Relaxed structures: Fm-3m Al(100) on P6322 SrTa4O11(10-12)

13 cells of Al(100) on 1 of SrTa4O11(10-12), with [01-3] along [1-210]; the film is strained by +3.8% and −4.0% in the plane and +0.3% along its normal. The learned potential PET-MAD placed the film on the substrate, for up to three pairs of terminations. DFT then relaxed up to 6 Å on each side of the interface, with the rest of the substrate held and the rest of the film rigid, and the same atoms of each slab alone.

The interface (Al78O110Sr10Ta40), relaxed in r2SCAN+rVV10:
238
Lattice="6.2434 0 0 0 16.4144 0 0 0 44.8" pbc="T T F"
O 3.482 1.714 6.77
O 1.026 11.884 6.825
O 2.35 9.581 6.933
O 5.71 9.683 6.947
O 0.555 1.554 7.001
O 1.609 6.617 7.033
O 2.356 3.906 7.231
O 2.034 14.909 7.243
Ta 4.047 9.014 7.427
Ta 5.022 1.003 7.466
O 4.24 7.158 7.516
Sr 6.183 13.763 7.65
Ta 2.902 5.622 7.764
O 4.693 15.639 7.766
Ta 0.978 10.565 8
Ta 1.986 2.207 8.132
O 4.737 4.763 8.462
O 3.967 13.288 8.791
Ta 2.901 14.948 8.802
O 2.402 0.547 9.044
Sr 0.042 6.831 8.956
O 4.027 9.75 9.049
O 5.01 1.682 9.112
O 5.996 11.711 9.2
O 0.756 3.154 9.341
O 2.2 11.392 9.381
O 2.201 5.761 9.483
O 1.383 14.052 9.624
O 0.549 9.144 9.724
O 3.091 3.079 9.785
Ta 5.052 3.549 9.888
Ta 4.128 11.635 9.882
O 0.003 4.901 10.75
Ta 1.977 4.393 10.947
Ta 1.064 12.634 10.936
O 3.662 15.1 10.853
O 3.905 4.783 11.33
O 5.607 7.359 11.347
O 4.727 10.386 11.261
O 5.456 13.042 11.313
O 3.093 12.424 11.355
O 5.216 2.353 11.458
Sr 3.141 0.949 11.596
Ta 0.026 9.227 11.595
O 0.961 10.96 11.876
O 1.578 2.975 12.13
O 1.582 5.728 12.377
Ta 5.356 5.728 12.377
O 1.539 13.935 12.377
Ta 4.009 13.935 12.377
O 1.578 8.481 12.626
O 0.961 0.496 12.879
Ta 0 2.218 13.056
Sr 3.122 10.425 13.056
O 5.626 4.071 13.381
O 3.891 6.606 13.38
O 5.283 9.186 13.43
O 5.474 14.813 13.38
O 3.122 15.444 13.452
O 4.665 1.2 13.683
Ta 2.004 7.003 13.833
Ta 1.117 15.21 13.833
O 3.739 12.722 13.888
O 0 6.594 14.015
O 3.122 8.424 14.808
O 0.617 2.296 14.935
Ta 5.126 8.015 14.989
Ta 4.239 16.222 14.989
O 1.544 13.818 15.139
O 2.352 0.205 15.442
O 2.161 5.832 15.393
O 0.77 8.412 15.442
O 2.504 10.947 15.442
O 0 15.989 15.371
Sr 0 4.593 15.767
Ta 3.122 12.8 15.767
O 4.082 14.522 15.944
O 4.7 6.537 16.197
Ta 0.887 1.083 16.445
O 4.661 1.083 16.445
Ta 2.235 9.29 16.445
O 4.704 9.29 16.445
O 4.7 12.043 16.693
O 4.082 4.058 16.947
Ta 3.122 5.78 17.123
Sr 0 13.988 17.123
O 2.352 1.961 17.448
O 2.504 7.633 17.449
O 0.77 10.168 17.448
O 0 2.592 17.52
O 2.161 12.748 17.498
O 1.544 4.763 17.751
Ta 4.239 2.358 17.901
Ta 5.126 10.565 17.901
O 0.617 16.284 17.956
O 3.122 10.156 18.083
O 0 11.986 18.875
O 3.739 5.859 19.003
Ta 1.117 3.37 19.057
Ta 2.004 11.577 19.057
O 4.665 0.965 19.207
O 3.122 3.136 19.439
O 5.474 3.767 19.51
O 5.283 9.395 19.46
O 3.891 11.974 19.51
O 5.626 14.51 19.509
Sr 3.122 8.155 19.835
Ta 0 16.362 19.835
O 0.961 1.67 20.012
O 1.578 10.099 20.265
O 1.539 4.645 20.513
Ta 4.009 4.645 20.513
O 1.582 12.852 20.513
Ta 5.356 12.852 20.513
O 1.578 15.606 20.761
O 0.936 7.638 21.004
Sr 3.13 1.18 21.228
Ta 6.229 9.36 21.199
O 5.46 5.554 21.511
O 3.103 6.165 21.527
O 5.63 11.219 21.527
O 3.897 13.735 21.506
O 5.301 16.322 21.573
O 4.625 8.349 21.825
Ta 2.021 14.16 21.943
O 3.73 3.454 22.037
Ta 1.118 5.96 21.972
O 0.038 13.698 22.158
O 3.17 15.534 22.963
Ta 4.175 6.917 23.064
O 0.463 9.431 23.096
Ta 5.223 15.129 23.117
O 1.546 4.488 23.252
O 6.203 6.689 23.491
O 2.264 7.241 23.48
O 2.177 12.921 23.507
O 0.866 15.506 23.607
O 2.5 1.686 23.707
Ta 3.11 3.586 23.97
O 4.113 5.237 24.049
Sr 0.033 11.709 23.983
O 4.714 13.678 24.324
O 4.705 16.38 24.539
Ta 2.448 0.012 24.642
Ta 0.726 8.203 24.625
O 4.895 2.795 24.723
O 4.633 8.048 24.65
O 4.024 11.244 24.966
O 2.263 9.205 25.117
Sr 0.049 4.79 25.163
Ta 3.089 12.915 25.162
O 2.377 3.797 25.74
O 0.911 0.534 25.79
Ta 5.3 1.343 25.84
Ta 3.985 9.498 25.799
O 2.742 14.787 25.825
O 6.076 9.589 25.898
O 1.398 12.413 25.988
O 0.83 6.977 26.108
O 3.343 0.964 26.249
Al 2.466 4.056 27.531
Al 0.743 12.757 27.635
Al 1.16 0.58 27.684
Al 2.899 14.569 27.705
Al 6.007 9.539 27.772
Al 1.086 6.684 27.853
Al 4.407 12.054 27.92
Al 3.732 1.479 28.001
Al 6.054 2.933 28.009
Al 5.39 15.32 28.036
Al 4.774 5.425 28.096
Al 3.641 7.96 28.073
Al 2.326 10.356 28.063
Al 1.912 2.297 29.804
Al 1.07 14.88 29.812
Al 0.575 4.777 29.871
Al 2.938 6.049 29.946
Al 5.445 7.326 29.941
Al 1.568 8.569 29.909
Al 0.15 11.162 29.911
Al 2.525 12.438 29.866
Al 5.785 0.983 29.977
Al 4.319 3.533 29.986
Al 4.059 9.848 30.027
Al 3.426 16.115 29.956
Al 4.928 13.629 30.056
Al 1.505 0.377 31.879
Al 3.892 1.634 31.931
Al 0.065 2.923 31.938
Al 2.467 4.163 31.93
Al 4.881 5.436 31.93
Al 1.056 6.67 31.928
Al 3.464 7.955 31.94
Al 5.909 9.215 31.938
Al 2.04 10.497 31.903
Al 0.593 13.031 31.919
Al 2.976 14.265 31.936
Al 4.438 11.739 31.97
Al 5.368 15.54 31.969
Al 5.857 1.014 33.937
Al 2.015 2.276 33.937
Al 4.416 3.539 33.937
Al 0.574 4.802 33.937
Al 2.975 6.064 33.937
Al 5.377 7.327 33.937
Al 1.535 8.59 33.937
Al 3.936 9.852 33.937
Al 0.094 11.115 33.937
Al 2.495 12.377 33.937
Al 4.896 13.64 33.937
Al 1.054 14.903 33.937
Al 3.456 16.166 33.937
Al 1.534 0.381 35.953
Al 3.935 1.644 35.953
Al 0.093 2.907 35.953
Al 2.494 4.169 35.953
Al 4.896 5.432 35.953
Al 1.053 6.694 35.953
Al 3.455 7.957 35.953
Al 5.856 9.22 35.953
Al 2.014 10.482 35.953
Al 4.415 11.745 35.953
Al 0.573 13.008 35.953
Al 2.974 14.27 35.953
Al 5.376 15.533 35.953
Al 5.857 1.015 37.987
Al 2.015 2.277 37.987
Al 4.416 3.54 37.987
Al 0.574 4.803 37.987
Al 2.975 6.065 37.987
Al 5.376 7.328 37.987
Al 1.534 8.591 37.987
Al 3.936 9.853 37.987
Al 0.094 11.116 37.987
Al 2.495 12.379 37.987
Al 4.896 13.641 37.987
Al 1.054 14.904 37.987
Al 3.455 16.166 37.987

The strained slab of Fm-3m Al(100) alone (Al78), relaxed in r2SCAN+rVV10:
78
Lattice="6.2434 0 0 0 16.4144 0 0 0 24" pbc="T T F"
Al 1.55 0.413 7.021
Al 3.952 1.676 7.021
Al 0.11 2.939 7.021
Al 2.511 4.201 7.021
Al 4.912 5.464 7.021
Al 1.07 6.727 7.021
Al 3.471 7.989 7.021
Al 5.873 9.252 7.021
Al 2.031 10.514 7.021
Al 4.432 11.777 7.021
Al 0.59 13.04 7.021
Al 2.991 14.302 7.021
Al 5.392 15.565 7.021
Al 5.873 1.045 9.029
Al 2.031 2.307 9.029
Al 4.432 3.57 9.029
Al 0.59 4.833 9.029
Al 2.991 6.095 9.029
Al 5.393 7.358 9.029
Al 1.55 8.621 9.029
Al 3.952 9.883 9.029
Al 0.11 11.146 9.029
Al 2.511 12.409 9.029
Al 4.912 13.671 9.029
Al 1.07 14.934 9.029
Al 3.471 16.197 9.029
Al 1.551 0.413 11.016
Al 3.952 1.676 11.016
Al 0.11 2.939 11.016
Al 2.511 4.202 11.016
Al 4.913 5.464 11.016
Al 1.071 6.727 11.016
Al 3.472 7.989 11.016
Al 5.873 9.252 11.016
Al 2.031 10.515 11.016
Al 4.433 11.777 11.016
Al 0.59 13.04 11.016
Al 2.992 14.303 11.016
Al 5.393 15.565 11.016
Al 5.874 1.045 13.009
Al 2.032 2.308 13.009
Al 4.433 3.57 13.009
Al 0.591 4.833 13.009
Al 2.992 6.096 13.009
Al 5.394 7.358 13.009
Al 1.551 8.621 13.009
Al 3.953 9.883 13.009
Al 0.111 11.146 13.009
Al 2.512 12.409 13.009
Al 4.913 13.671 13.009
Al 1.071 14.934 13.009
Al 3.472 16.197 13.009
Al 1.55 0.412 15.024
Al 3.952 1.675 15.024
Al 0.11 2.938 15.024
Al 2.511 4.2 15.024
Al 4.912 5.463 15.024
Al 1.07 6.726 15.024
Al 3.471 7.988 15.024
Al 5.873 9.251 15.024
Al 2.031 10.514 15.024
Al 4.432 11.776 15.024
Al 0.59 13.039 15.024
Al 2.991 14.302 15.024
Al 5.392 15.564 15.024
Al 5.873 1.046 17.058
Al 2.031 2.309 17.058
Al 4.433 3.571 17.058
Al 0.591 4.834 17.058
Al 2.992 6.096 17.058
Al 5.393 7.359 17.058
Al 1.551 8.622 17.058
Al 3.952 9.884 17.058
Al 0.11 11.147 17.058
Al 2.512 12.41 17.058
Al 4.913 13.672 17.058
Al 1.071 14.935 17.058
Al 3.472 16.198 17.058

The interface (Al78O110Sr10Ta40), relaxed in r2SCAN+rVV10:
238
Lattice="6.2434 0 0 0 16.4144 0 0 0 46.08" pbc="T T F"
O 3.864 9.613 6.659
O 0.733 11.41 8.047
O 3.58 1.838 8.07
O 0.611 1.587 8.204
O 2.278 4.043 8.347
O 3.609 6.906 8.289
Ta 3.953 9.03 8.273
O 2.083 14.933 8.5
Ta 5.105 0.985 8.704
O 5.861 8.655 8.666
Sr 0.058 13.535 8.76
O 4.805 15.632 8.911
O 2.187 9.122 9.049
Ta 3.28 5.357 9.171
Ta 2.048 2.199 9.336
Ta 0.67 10.238 9.392
O 4.473 10.561 9.421
O 5.008 4.799 9.654
O 4.048 13.358 10.019
Ta 2.95 14.908 10.074
O 2.447 0.639 10.275
Sr 0.156 6.996 10.265
O 5.133 1.622 10.379
O 0.847 3.15 10.632
O 2.233 11.294 10.636
O 2.248 5.792 10.678
O 6.156 11.804 10.65
O 3.209 3.252 10.809
O 1.429 14.084 10.862
Ta 4.108 11.622 11.002
Ta 5.164 3.454 11.199
O 0.549 9.102 11.183
O 0.023 4.877 12.013
Ta 1.077 12.605 12.131
O 3.678 15.149 12.1
Ta 2.001 4.426 12.222
O 4.603 10.231 12.323
O 3.91 4.752 12.591
O 5.609 7.312 12.64
O 3.087 12.451 12.576
O 5.162 2.345 12.716
O 5.481 13.072 12.678
Sr 3.109 0.87 12.917
Ta 6.234 9.302 12.939
O 0.961 10.96 13.147
O 1.578 2.975 13.401
O 1.582 5.728 13.649
Ta 5.356 5.728 13.649
O 1.539 13.935 13.649
Ta 4.009 13.935 13.649
O 1.578 8.481 13.896
O 0.961 0.496 14.15
Ta 0 2.218 14.326
Sr 3.122 10.425 14.326
O 5.626 4.071 14.652
O 3.891 6.606 14.651
O 5.283 9.186 14.701
O 5.474 14.813 14.651
O 3.122 15.444 14.723
O 4.665 1.2 14.954
Ta 2.004 7.003 15.104
Ta 1.117 15.21 15.104
O 3.739 12.722 15.159
O 0 6.594 15.286
O 3.122 8.424 16.079
O 0.617 2.296 16.206
Ta 5.126 8.015 16.26
Ta 4.239 16.222 16.26
O 1.544 13.818 16.41
O 0 15.989 16.642
O 2.352 0.205 16.713
O 2.161 5.832 16.664
O 0.77 8.412 16.713
O 2.504 10.947 16.713
Sr 0 4.593 17.038
Ta 3.122 12.8 17.038
O 4.082 14.522 17.215
O 4.7 6.537 17.468
Ta 0.887 1.083 17.716
O 4.661 1.083 17.716
Ta 2.235 9.29 17.716
O 4.704 9.29 17.716
O 4.7 12.043 17.964
O 4.082 4.058 18.218
Ta 3.122 5.78 18.394
Sr 0 13.988 18.394
O 2.352 1.961 18.719
O 2.504 7.633 18.72
O 0.77 10.168 18.719
O 0 2.592 18.791
O 2.161 12.748 18.769
O 1.544 4.763 19.022
Ta 4.239 2.358 19.172
Ta 5.126 10.565 19.172
O 0.617 16.284 19.227
O 3.122 10.156 19.354
O 0 11.986 20.147
Ta 1.117 3.37 20.328
O 3.739 5.859 20.274
Ta 2.004 11.577 20.328
O 4.665 0.965 20.478
O 3.122 3.136 20.71
O 5.283 9.395 20.732
O 5.474 3.767 20.781
O 3.891 11.974 20.781
O 5.626 14.51 20.78
Sr 3.122 8.155 21.106
Ta 0 16.362 21.106
O 0.961 1.67 21.283
O 1.578 10.099 21.536
O 1.539 4.645 21.784
Ta 4.009 4.645 21.784
O 1.582 12.852 21.784
Ta 5.356 12.852 21.784
O 1.578 15.606 22.032
O 0.924 7.6 22.209
Ta 0.001 9.328 22.441
Sr 3.102 1.196 22.505
O 5.447 5.551 22.803
O 3.096 6.17 22.782
O 5.648 11.214 22.773
O 3.897 13.707 22.841
O 5.278 16.349 22.85
O 4.645 8.333 23.059
Ta 1.118 5.973 23.247
O 3.714 3.465 23.321
Ta 2.018 14.148 23.258
O 0.027 13.717 23.443
Ta 4.179 6.902 24.307
O 0.623 9.402 24.271
O 3.149 15.528 24.261
Ta 5.216 15.187 24.366
O 1.514 4.484 24.529
O 2.263 7.241 24.741
O 6.203 6.694 24.764
O 0.801 15.637 24.845
O 2.477 1.696 24.983
O 2.128 13.066 24.954
Sr 0.141 11.658 25.097
Ta 3.064 3.594 25.252
O 4.08 5.245 25.344
O 3.917 11.222 25.608
O 4.638 8.164 25.744
O 4.984 13.708 25.773
O 4.643 16.352 25.848
Ta 2.363 0.023 25.939
Ta 0.696 8.255 25.893
O 4.858 2.79 26.039
Sr 6.243 4.803 26.444
Ta 3.423 12.963 26.424
O 2.288 9.127 26.556
Ta 4.06 9.721 26.779
O 6.056 9.84 26.769
O 2.303 3.777 27.017
O 2.573 14.741 26.99
O 0.819 0.524 27.11
Ta 5.215 1.319 27.137
O 0.588 7.058 27.401
O 3.266 0.953 27.538
O 4.305 8.625 28.429
Al 2.236 3.989 28.823
Al 2.451 14.348 28.843
Al 3.8 11.935 29.001
Al 0.931 0.37 29.058
Al 0.777 6.591 29.142
Al 3.502 1.422 29.306
Al 0.189 12.797 29.278
Al 5.875 2.824 29.377
Al 1.628 10.379 29.431
Al 4.999 15.285 29.373
Al 4.542 5.299 29.481
Al 3.166 7.769 29.529
Al 5.555 9.159 29.599
Al 1.635 2.136 31.174
Al 0.687 14.78 31.239
Al 3.064 15.964 31.215
Al 5.464 0.86 31.337
Al 4.033 3.383 31.342
Al 0.263 4.653 31.301
Al 2.128 12.325 31.285
Al 4.537 13.469 31.322
Al 2.624 5.847 31.358
Al 5.077 7.161 31.399
Al 1.228 8.399 31.356
Al 3.574 9.779 31.391
Al 5.962 11.045 31.386
Al 1.159 0.259 33.275
Al 3.559 1.459 33.288
Al 5.964 2.78 33.323
Al 2.134 4.002 33.325
Al 4.54 5.276 33.347
Al 0.71 6.531 33.344
Al 3.107 7.819 33.328
Al 5.516 9.084 33.345
Al 1.644 10.373 33.322
Al 4.048 11.624 33.336
Al 0.224 12.908 33.325
Al 2.618 14.153 33.314
Al 5.012 15.383 33.308
Al 5.501 0.874 35.329
Al 1.659 2.137 35.329
Al 4.06 3.4 35.329
Al 0.218 4.662 35.329
Al 2.619 5.925 35.329
Al 5.02 7.188 35.329
Al 1.178 8.45 35.329
Al 3.58 9.713 35.329
Al 5.981 10.975 35.329
Al 2.139 12.238 35.329
Al 4.54 13.501 35.329
Al 0.698 14.763 35.329
Al 3.099 16.026 35.329
Al 1.177 0.242 37.345
Al 3.579 1.504 37.345
Al 5.98 2.767 37.345
Al 2.138 4.03 37.345
Al 4.539 5.292 37.345
Al 0.697 6.555 37.345
Al 3.098 7.818 37.345
Al 5.5 9.08 37.345
Al 1.657 10.343 37.345
Al 4.059 11.606 37.345
Al 0.217 12.868 37.345
Al 2.618 14.131 37.345
Al 5.019 15.394 37.345
Al 5.5 0.875 39.379
Al 1.658 2.138 39.379
Al 4.06 3.401 39.379
Al 0.217 4.663 39.379
Al 2.619 5.926 39.379
Al 5.02 7.189 39.379
Al 1.178 8.451 39.379
Al 3.579 9.714 39.379
Al 5.981 10.976 39.379
Al 2.139 12.239 39.379
Al 4.54 13.502 39.379
Al 0.698 14.764 39.379
Al 3.099 16.027 39.379
